Relaxed surfaces of MgPd6Sb (P4/mmm)

Miller indices refer to the conventional cell with roughly a = 5.6 Å, c = 4.0 Å. A slab's termination, or an adsorbate's site, needn't be the most stable one. Unless it was free, the lattice is the bulk crystal's, which may come from another functional.

A (201) slab (4 Mg, 24 Pd and 4 Sb atoms), relaxed in RPBE:
32
Lattice="5.6837 0 0 0 9.9758 0 0 0 21.3388" pbc="T T F"
Pd 1.427 0.88 7.193
Pd 4.256 0.88 7.193
Mg 0 3.386 7.195
Pd 2.842 3.387 7.204
Pd 1.421 5.871 7.237
Pd 4.263 5.871 7.237
Pd 0 8.364 7.159
Sb 2.842 8.278 7.297
Sb 2.842 1.787 9.43
Pd 0 1.726 9.501
Pd 1.399 4.228 9.508
Pd 4.285 4.228 9.508
Mg 0 6.729 9.485
Pd 1.404 9.186 9.483
Pd 4.279 9.186 9.483
Pd 2.842 6.696 9.61
Pd 2.842 0.172 11.729
Pd 1.399 2.64 11.831
Pd 4.285 2.64 11.831
Pd 0 5.142 11.837
Mg 0 0.139 11.854
Sb 2.842 5.082 11.909
Pd 1.404 7.658 11.855
Pd 4.279 7.658 11.855
Sb 2.842 8.566 14.042
Pd 1.421 0.997 14.102
Pd 4.263 0.997 14.102
Mg 0 3.482 14.144
Pd 2.842 3.481 14.135
Pd 1.427 5.988 14.146
Pd 4.256 5.988 14.146
Pd 0 8.48 14.179

A (201) slab with CO added as an adsorbate (1 C, 4 Mg, 1 O, 24 Pd and 4 Sb atoms), relaxed in RPBE with the first 16 atoms held:
34
Lattice="5.6837 0 0 0 9.9758 0 0 0 21.3388" pbc="T T F"
Pd 1.427 0.88 5.943
Pd 4.256 0.88 5.943
Mg 0 3.386 5.945
Pd 0 8.364 5.909
Pd 2.842 3.387 5.954
Pd 1.421 5.871 5.987
Pd 4.263 5.871 5.987
Sb 2.842 8.278 6.047
Sb 2.842 1.787 8.18
Mg 0 6.729 8.235
Pd 1.404 9.186 8.233
Pd 4.279 9.186 8.233
Pd 0 1.726 8.251
Pd 1.399 4.228 8.258
Pd 4.285 4.228 8.258
Pd 2.842 6.696 8.36
Pd 2.839 0.165 10.478
Mg 5.681 0.12 10.592
Pd 1.4 2.643 10.601
Pd 4.276 2.642 10.599
Sb 2.837 5.063 10.587
Pd 5.678 5.135 10.625
Pd 1.408 7.613 10.634
Pd 4.271 7.615 10.634
Pd 1.407 0.998 12.84
Pd 4.269 0.998 12.84
Sb 2.839 8.63 12.776
Mg 5.679 3.463 12.901
Pd 5.681 8.454 12.923
Pd 2.837 3.5 12.973
Pd 1.436 5.954 13.017
Pd 4.237 5.957 13.018
C 2.838 5.075 14.355
O 2.84 5.072 15.543
